Relaxed structures: amorphous Sb17Te68S15

A learned potential made each cell by melting and quenching, and DFT then relaxed it at 0 K.

A cell of the glass, with its volume free (S15Sb16Te66), relaxed in r2SCAN+rVV10:
97
Lattice="14.8985 0 0 0 14.8985 0 0 0 14.8985" pbc="T T T"
Te 6.428 4.933 0.43
Te 14.465 1.254 0.886
Te 2.544 6.559 0.908
Te 4.193 10.341 0.913
Te 10.44 13.47 0.942
Te 8.746 3.122 1.006
Sb 13.489 12.889 1.445
Te 12.86 10.034 1.65
Te 8.356 9.945 1.776
Te 5.588 12.555 1.823
Te 10.617 1.126 2.068
Te 6.331 2.047 2.161
Te 12.358 4.081 2.266
S 1.082 12.191 2.309
Te 13.881 6.385 2.53
Te 2.846 4.573 2.924
Te 6.56 5.856 3.03
Sb 0.582 9.9 3.026
Te 3.192 14.874 3.027
S 8.902 6.536 3.193
Sb 4.381 8.458 3.596
Te 7.432 14.862 3.689
Te 0.831 1.147 3.848
Te 9.336 11.719 3.822
S 12.875 13.176 3.795
Te 11.949 7.88 4.041
S 6.637 9.289 4.032
S 3.492 10.604 4.543
Sb 9.338 4.637 4.708
Sb 5.832 11.641 4.669
Te 12.099 1.626 4.878
Te 1.716 6.18 4.886
Sb 0.201 13.048 4.857
S 14.813 10.508 5.273
Te 5.215 3.138 5.549
Te 3.63 13.943 5.579
Te 11.674 5.807 5.876
Te 9.562 9.684 5.852
Te 4.169 6.777 6.111
Sb 6.362 0.683 6.377
Te 10.63 0.033 6.63
Te 13.625 3.175 6.59
Te 7.519 5.712 6.794
Te 2.867 2.368 6.89
Te 8.797 2.038 7.189
Sb 3.088 9.423 7.26
Te 13.671 13.52 7.347
Te 11.813 10.278 7.41
Te 0.145 7.576 7.48
Te 5.831 10.272 7.487
Te 14.78 1.019 8.079
Te 9.388 7.356 8.057
S 2.241 11.726 8.286
S 7.473 13.149 8.357
Sb 4.837 12.79 8.462
Te 0.476 5.118 8.828
Te 3.024 3.97 9.142
Te 5.322 1.11 9.413
Te 8.057 4.209 9.678
S 3.541 8.593 9.67
Te 14.531 9.216 9.652
Te 10.419 10.921 9.73
Te 11.129 14.318 10.011
Te 11.407 2.183 10.141
Te 7.756 14.835 10.067
Te 11.74 6.405 10.197
Te 7.717 8.399 10.243
Sb 2.472 10.709 10.512
S 4.629 12.177 10.805
Te 1.868 14.872 10.796
Te 6.429 6.001 10.981
Sb 1.316 7.152 11.201
Te 14.868 13.073 11.461
Te 0.494 2.427 11.614
Te 9.189 2.599 11.729
Sb 10.695 8.7 11.692
S 3.022 5.321 12.154
Te 13.71 5.811 12.184
Te 6.049 9.906 12.413
S 12.881 9.716 12.47
Sb 4.15 1.971 12.609
Te 8.298 12.136 12.63
Te 10.55 14.095 12.903
Te 13.301 1.442 13.109
S 6.475 2.712 13.17
S 4.779 14.683 13.575
Te 1.45 8.681 13.665
Te 1.019 12.321 13.938
Sb 1.644 4.491 13.973
Sb 13.451 8.102 14.224
Te 9.896 10.607 14.406
Sb 6.916 0.639 14.482
Te 11.469 4.536 14.481
Te 10.555 7.094 14.704
Te 1.794 14.863 14.75
S 3.26 2.815 14.805
Te 6.053 8.495 14.78

A cell of the glass, with its volume free (S15Sb18Te70), relaxed in r2SCAN+rVV10:
103
Lattice="15.2138 0 0 0 15.2138 0 0 0 15.2138" pbc="T T T"
Te 2.594 6.706 0.241
Sb 5.545 13.412 0.29
Sb 12.204 4.197 0.358
S 14.598 4.865 0.574
S 3.749 15.21 0.565
S 10.719 9.946 0.659
Te 5.762 3.774 0.81
Te 5.876 9.986 0.975
S 14.497 1.02 1.057
Te 7.457 0.345 1.198
Te 14.416 8.852 1.2
Te 3.193 10.254 1.173
S 8.13 7.299 1.264
S 11.532 6.248 1.635
Te 10.7 13.224 2.085
Sb 15.196 3.111 2.236
Te 3.695 5.123 2.187
Sb 9.297 5.463 2.391
Te 2.339 12.755 2.586
Te 13.7 10.858 2.945
Te 10.501 2.265 3.066
Te 5.921 15.089 3.627
Te 8.599 12.318 3.703
Te 11.851 15.097 3.666
Te 6.052 8.113 3.817
Te 1.255 0.249 3.889
Te 12.959 3.207 4.11
Te 0.681 6.14 4.195
Te 9.675 9.809 4.16
Te 6.345 3.995 4.253
Te 3.492 9.061 4.328
Te 0.806 11.249 4.416
Te 3.147 2.193 4.49
Sb 4.853 11.707 4.562
Te 13.514 7.247 4.74
Te 9.424 6.655 5.09
Te 8.106 0.022 5.265
S 12.472 12.38 5.571
Te 0.586 3.662 5.84
Sb 6.228 6.299 6.003
Sb 11.671 10.08 6.191
S 3.49 12.847 6.232
Te 14.995 0.16 6.317
Te 10.026 4.109 6.321
S 6.668 11.439 6.321
Te 7.247 2.549 6.506
Te 3.474 5.873 6.71
Te 0.097 8.373 6.887
Te 4.268 1.414 7.287
Te 13.568 4.503 7.322
Sb 14.494 12.608 7.271
Sb 10.442 13.402 7.314
Sb 5.663 13.3 7.599
S 10.678 1.446 7.687
S 10.18 11.03 7.893
Te 7.154 8.689 8.015
Sb 12.969 1.333 8.351
Te 4.233 3.936 8.549
Te 11.667 7.516 8.602
Te 2.698 9.077 8.576
Te 13.717 9.711 8.747
Te 9.675 5.158 8.891
Te 12.598 13.698 9.21
Te 8.089 1.3 9.375
Te 1.56 13.253 9.441
Te 8.357 13.67 9.395
Te 15.063 5.485 9.469
Te 7.093 6.519 9.801
Te 4.956 11.785 9.924
Te 5.367 1.023 10.033
Te 7.419 10.613 10.053
Sb 3.058 6.867 10.349
Te 0.656 3.038 10.436
Te 1.51 10.621 10.637
Te 10.277 8.354 10.883
Te 13.095 2.464 10.998
Te 5.283 8.062 11.658
Te 15.076 13.308 11.744
Te 10.453 0.866 11.944
S 2.76 0.237 12.318
Te 12.419 9.321 12.418
S 4.001 4.524 12.463
Te 1.602 8.102 12.456
Te 10.949 12.162 12.534
Te 7.97 5.4 12.79
Te 13.88 6.869 12.854
Te 6.515 13.681 12.864
Te 11.729 5.071 12.954
Te 7.94 0.85 13.496
Sb 1.716 4.708 13.538
S 8.289 9.281 13.477
Sb 4.108 1.621 13.929
Te 14.316 1.589 13.898
Sb 5.402 6.002 13.914
Te 3.408 11.781 13.863
Sb 1.603 14.061 13.957
Te 14.829 10.568 14.253
Te 12.951 12.826 14.308
Te 11.728 0.648 14.401
Sb 9.098 11.286 14.635
Sb 9.927 7.844 14.784
S 2.082 2.707 14.91
Te 8.766 3.754 14.861

A cell of the glass, with its volume free (S15Sb16Te66), relaxed in r2SCAN+rVV10:
97
Lattice="14.8631 0 0 0 14.8631 0 0 0 14.8631" pbc="T T T"
Te 4.003 3.407 0.017
Sb 11.96 3.235 0.328
Sb 5.541 7.036 0.603
Te 9.372 4.473 0.849
S 3.053 7.02 0.947
Te 10.289 12.478 0.991
Te 0.317 10.144 1.188
Sb 0.384 5.083 1.279
Te 1.346 14.406 1.382
S 11.778 1.079 1.466
Sb 9.362 0.438 1.553
S 5.877 4.905 1.664
Te 7.852 10.609 1.719
Te 5.908 0.181 1.817
Te 10.468 7.546 1.785
S 13.062 4.342 2.203
Te 3.436 2.096 2.538
Te 14.488 7.499 2.623
Te 11.853 9.948 2.652
Te 6.046 8.668 2.994
Te 8.536 3.113 3.123
S 2.694 10.116 3.112
Sb 14.361 0.942 3.641
Te 1.654 4.051 3.631
Te 5.004 13.121 3.693
S 13.414 13.506 3.728
Te 8.367 7.258 3.983
Sb 1.972 8.062 4.217
Te 7.504 12.027 4.224
S 10.205 0.057 4.438
Te 4.633 5.35 4.579
Te 2.005 0.132 4.798
Te 10.769 2.733 4.772
Te 10.719 10.961 4.948
Sb 1.276 11.447 4.915
Te 10.868 5.599 5.248
Te 13.623 5.84 5.507
S 7.17 1.189 5.559
Sb 12.245 13.977 5.831
S 0.608 9.297 5.907
S 13.3 1.352 5.954
Te 6.937 5.896 6.13
Sb 8.583 14.162 6.282
Te 3.782 11.734 6.366
Te 4.732 9.173 6.724
Te 3.073 6.066 6.821
Te 10.703 8.611 7.041
Te 3.017 3.293 7.146
Sb 5.35 0.839 7.207
Te 14.723 12.586 7.492
Te 1.557 14.793 7.54
Te 14.008 4.207 7.729
S 6.355 13.497 7.735
Te 8.795 10.398 8.183
Te 9.854 1.094 8.319
Sb 7.917 3.732 8.532
S 9.915 6.771 8.551
S 6.179 2.092 9.196
Sb 2.323 11.01 9.178
Te 6.216 6.065 9.255
Te 12.745 9.687 9.252
Te 13.926 6.171 9.634
Te 4.693 9.379 9.586
Te 1.673 7.173 9.727
Te 11.225 12.215 9.657
Te 3.113 2.639 9.826
Te 7.055 12.46 10.039
Te 0.382 2.04 10.081
Sb 8.665 8.182 10.148
S 3.168 13.076 10.167
Te 13.365 14.048 10.342
Te 9.24 14.404 10.56
Te 8.87 3.291 11.18
Te 11.349 8.606 11.338
Te 11.863 3.263 11.385
Te 0.787 10.513 11.592
Te 2.815 6.069 12.055
Te 5.907 6.097 12.135
Sb 1.685 13.097 12.222
Te 11.883 0.618 12.278
Te 14.713 3.728 12.257
Te 5.858 0.607 12.5
Te 8.841 5.857 12.498
Te 7.927 11.052 12.596
Te 4.89 9.786 12.937
Te 10.536 12.175 13.103
Te 2.915 1.34 13.253
Te 14.275 7.068 13.479
Sb 2.136 8.321 13.853
S 9.052 1.161 14.103
Te 3.778 12.017 14.25
Te 6.833 2.523 14.326
Te 13.072 9.458 14.283
Te 0.28 1.772 14.352
Sb 6.358 13.348 14.376
Te 8.904 8.492 14.503
Te 14.631 12.685 14.73

A cell of the glass, with its volume free (S15Sb18Te70), relaxed in r2SCAN+rVV10:
103
Lattice="15.2121 0 0 0 15.2121 0 0 0 15.2121" pbc="T T T"
S 13.764 9.306 0.46
Te 14.7 12.789 0.627
S 6.45 8.433 0.721
Te 3.629 12.611 0.701
Te 6.193 4.695 0.976
Te 2.673 5.828 1.079
Te 9.011 4.824 1.224
Te 2.521 10.074 1.222
Te 8.017 0.873 1.305
Te 15.013 0.261 1.392
Te 12.81 5.58 1.368
Sb 8.379 9.757 1.433
S 15.016 3.175 1.622
Sb 2.381 3.128 2.012
Sb 12.062 8.248 1.971
Sb 9.937 13.53 2.034
Te 5.993 12.263 2.242
Sb 12.443 1.288 2.318
S 11.298 11.337 2.281
Te 5.558 0.393 2.587
Te 0.113 11.459 2.955
Te 9.433 2.959 3.261
Te 5.326 3.111 3.287
Te 0.913 7.547 3.261
Te 2.47 14.14 3.4
Sb 4.813 7.968 3.461
S 11.435 14.755 3.691
Te 9.632 7.057 3.801
Sb 14.706 4.074 3.929
S 6.05 6.021 4.255
Te 8.493 12.421 4.319
S 1.859 3.445 4.37
S 13.282 2.089 4.484
Te 13.802 8.489 4.611
Te 11.063 4.868 4.768
S 6.358 9.374 4.808
Te 13.732 12.889 4.855
Te 4.2 12.593 5.038
Te 2.653 7.843 5.427
Te 10.671 9.233 5.446
Te 1.041 15.21 5.699
Sb 6.839 14.198 5.852
Sb 7.251 7.383 5.957
Te 6.454 3.004 6.471
Te 15.069 11.137 6.552
Te 10.264 1.983 6.73
Te 11.013 12.896 6.822
Te 3.444 1.101 6.915
Te 13.628 6.51 6.935
Te 14.429 2.768 7.329
Te 4.219 4.423 7.375
Te 1.823 12.882 7.524
Te 6.033 12.278 7.682
Te 4.996 7.131 7.808
Te 11.474 8.243 7.894
Te 9.161 14.859 7.883
S 8.47 5.34 8.339
Te 8.658 9.368 8.54
Te 0.829 8.491 8.656
Te 13.696 14.907 8.776
Te 6.96 1.757 8.947
Te 1.137 3.776 9.026
Te 12.624 4.56 8.969
Te 12.481 12.315 9.147
Sb 9.529 3.274 9.187
Te 2.582 1.399 9.508
Te 2.403 10.709 9.485
Sb 6.692 5.737 10.013
Te 7.883 12.033 10.056
Te 4.323 13.755 10.371
Sb 5.322 9.616 10.464
Te 11.056 6.534 10.605
Te 7.952 8.185 10.999
S 3.994 7.607 11.165
Te 14.945 7.992 11.173
Te 14.406 0.348 11.337
Te 12.535 9.381 11.474
Te 6.777 14.273 11.557
S 10.399 1.358 11.802
Sb 12.657 2.691 11.82
Te 1.985 5.21 11.99
Sb 11.63 13.553 12.01
Te 5.61 2.576 12.165
Te 13.911 11.826 12.202
Te 9.688 11.441 12.347
Te 7.888 4.171 12.377
Te 2.55 13.614 12.519
S 5.2 10.439 12.763
Te 11.3 5.439 13.145
Te 15.193 3.862 13.381
Te 2.668 0.972 13.493
Sb 4.172 8.324 13.538
Te 3.829 4.471 13.948
Sb 13.835 6.317 14.035
Te 1.473 9.372 13.954
Te 7.157 6.726 14.132
Sb 10.51 1.24 14.242
S 12.752 2.264 14.269
S 11.39 14.173 14.533
Te 5.253 1.014 14.675
Te 10.213 8.624 14.825
Te 7.783 12.081 15.124
Sb 12.055 11.034 15.152

A cell of the glass, with its volume free (S15Sb16Te66), relaxed in r2SCAN+rVV10:
97
Lattice="14.8954 0 0 0 14.8954 0 0 0 14.8954" pbc="T T T"
S 12.055 9.295 0.39
S 3.059 3.127 0.469
S 6.187 5.775 0.519
Te 13.871 13.244 0.487
Te 1.358 11.509 0.554
Sb 1.181 1.582 0.702
Te 12.5 3.82 0.966
Te 7.071 12.612 1.086
Sb 2.624 8.342 1.419
S 0.233 7.6 1.464
S 2.691 14.756 1.634
Te 9.359 3.988 1.764
Te 6.557 8.151 1.835
Sb 4.55 1.46 1.901
Te 9.522 0.459 1.965
Sb 12.766 10.885 2.137
S 10.411 11.526 2.09
Te 6.599 4.078 2.494
Te 9.775 6.665 2.463
Te 3.263 5.939 2.861
Te 13.018 1.971 2.968
Te 4.523 11.485 3.29
Te 1.47 12.063 3.265
Te 12.395 5.956 3.4
Te 7.205 10.547 3.411
Sb 10.046 13.246 3.839
Te 5.804 14.278 3.905
Te 1.257 9.328 4.188
Te 12.807 13.781 4.153
Te 5.115 7.339 4.313
Sb 10.824 3.421 4.445
Te 3.767 2.7 4.503
Te 14.779 4.471 4.611
Te 6.537 2.057 4.893
Te 12.731 9.256 4.949
S 9.475 1.385 5.228
Te 2.938 0.025 5.639
Sb 3.703 9.882 5.558
Te 8.619 5.305 5.683
Te 9.964 9.009 5.772
Te 0.48 6.807 5.962
Te 13.425 11.771 6.097
Te 0.494 1.243 6.471
Te 10.873 6.419 6.864
Te 3.243 6.745 6.939
Te 12.136 3.456 7.039
Te 2.276 12.268 6.971
Te 7.158 9.013 7.09
Te 4.98 12.021 7.649
Sb 9.85 1.812 7.698
Te 10.334 11.186 7.866
Te 7.688 3.689 8.032
Te 14.412 14.169 8.149
Te 6.004 6.882 8.411
Sb 2.799 3.176 8.535
Te 0.019 9.798 8.452
Te 7.832 13.793 8.543
S 0.65 4.35 8.771
Te 5.198 14.741 8.77
Te 13.418 7.556 9.116
Te 2.662 8.985 9.412
Sb 8.127 10.327 9.65
Te 13.692 1.692 9.764
Te 11.699 12.644 10.044
S 2.376 1.275 10.085
Te 10.276 4.08 10.164
S 3.773 4.691 10.274
Te 6.548 2.049 10.462
Te 11.301 0.458 10.594
Sb 1.554 5.77 10.609
Te 9.357 7.927 10.615
Te 5.451 8.45 10.796
Te 4.788 12.688 11.042
Te 11.896 8.788 11.143
Te 8.032 14.543 11.32
Te 12.755 3.972 11.447
Te 1.227 12.71 11.639
S 6.872 5.152 11.861
Te 1.881 9.982 11.948
Te 9.377 11.83 12.152
Sb 2.916 2.266 12.317
S 0.905 4.013 12.302
Sb 8.71 3.616 12.506
Te 13.564 12.443 12.684
Te 4.684 10.425 13.049
S 1.034 0.903 13.239
Te 4.238 14.316 13.246
S 13.664 6.486 13.435
Sb 7.631 6.765 13.53
Te 11.827 1.974 13.559
S 9.771 5.562 13.687
Te 2.837 7.069 13.657
Te 7.518 10.638 14.005
Te 6.702 0.149 14.281
Sb 14.244 8.739 14.305
Sb 0.706 5.411 14.539
Te 10.925 14.332 14.733
